Relaxed point defects in Zn2Co3O8 (C2/m)

Each is one defect in a periodic cell, named by the atoms that it adds and removes. Nearby atoms may have rearranged, and its site needn't be the most stable one. Unless it was free, the lattice is the bulk crystal's, which may come from another functional.

One O vacancy (Co18O47Zn12, net moment 16 μB), relaxed in r2SCAN:
77
Lattice="9.6102 0 -0.3372 -4.8051 8.3657 0.1686 -1.7924 0 9.4916" pbc="T T T"
Co 0.005 5.55 0.038
O 8.359 1.256 0.236
Zn 1.87 8.35 0.408
O 3.585 1.532 0.491
Zn 1.911 2.757 0.45
O 3.631 4.067 0.488
O 3.581 7.117 0.504
Zn -2.86 5.581 0.59
O -1.174 4.284 0.694
O -1.17 6.827 0.679
O 5.448 2.8 1.569
O 5.447 0.021 1.728
O 0.641 0.058 1.701
O 5.475 5.631 1.701
O 0.636 5.558 1.82
O 0.657 2.73 1.94
Co -0.539 1.447 2.192
Co 4.369 1.376 2.179
Co 4.384 4.229 2.201
Co 4.418 7 2.167
Co -0.438 4.15 2.428
Co -0.451 6.979 2.409
O 8.169 0.053 2.642
O 3.352 5.596 2.714
O 3.315 2.812 2.803
O -1.516 2.778 2.897
O -1.518 8.335 2.86
O -1.521 5.55 3.03
O 5.083 1.502 3.912
O 5.16 4.048 3.901
Zn 6.758 2.774 3.966
O 0.323 4.26 4.139
Zn 1.984 5.58 4.077
O 0.3 6.812 4.113
O -4.4 7.265 4.231
Zn -2.69 8.298 4.365
Co 3.897 2.797 4.549
Co 3.85 8.333 4.582
Co -0.88 5.533 4.785
Zn 5.809 0.005 5.042
O 7.465 1.253 5.068
O 2.55 1.553 5.185
O 2.758 4.13 5.221
O 2.671 7.089 5.243
Zn -3.786 5.603 5.3
O -2.07 4.289 5.425
O -2.08 6.784 5.438
Zn 1.164 2.985 5.483
O 4.492 2.772 6.297
O 4.472 0.012 6.437
O 4.565 5.613 6.432
O -0.263 0.01 6.455
O -0.305 2.75 6.618
O -0.278 5.549 6.569
Co 3.414 1.367 6.92
Co 3.485 6.944 6.923
Co 3.484 4.217 6.954
Co -1.359 1.4 7.087
Co -1.379 4.148 7.16
Co -1.375 6.97 7.164
O 2.355 2.806 7.527
O 2.413 5.551 7.453
O 2.384 8.337 7.517
O -2.45 2.795 7.608
O -2.451 8.324 7.625
O -2.455 5.556 7.786
O 4.163 1.513 8.633
Zn 5.855 2.825 8.672
O 4.233 4.041 8.651
O -0.608 1.261 8.798
O -0.59 6.81 8.843
O -0.595 4.293 8.856
Zn 1.098 5.576 8.883
O -5.384 7.099 8.982
Zn -3.744 8.354 9.065
Co 2.998 2.798 9.31
Co 2.997 8.357 9.277
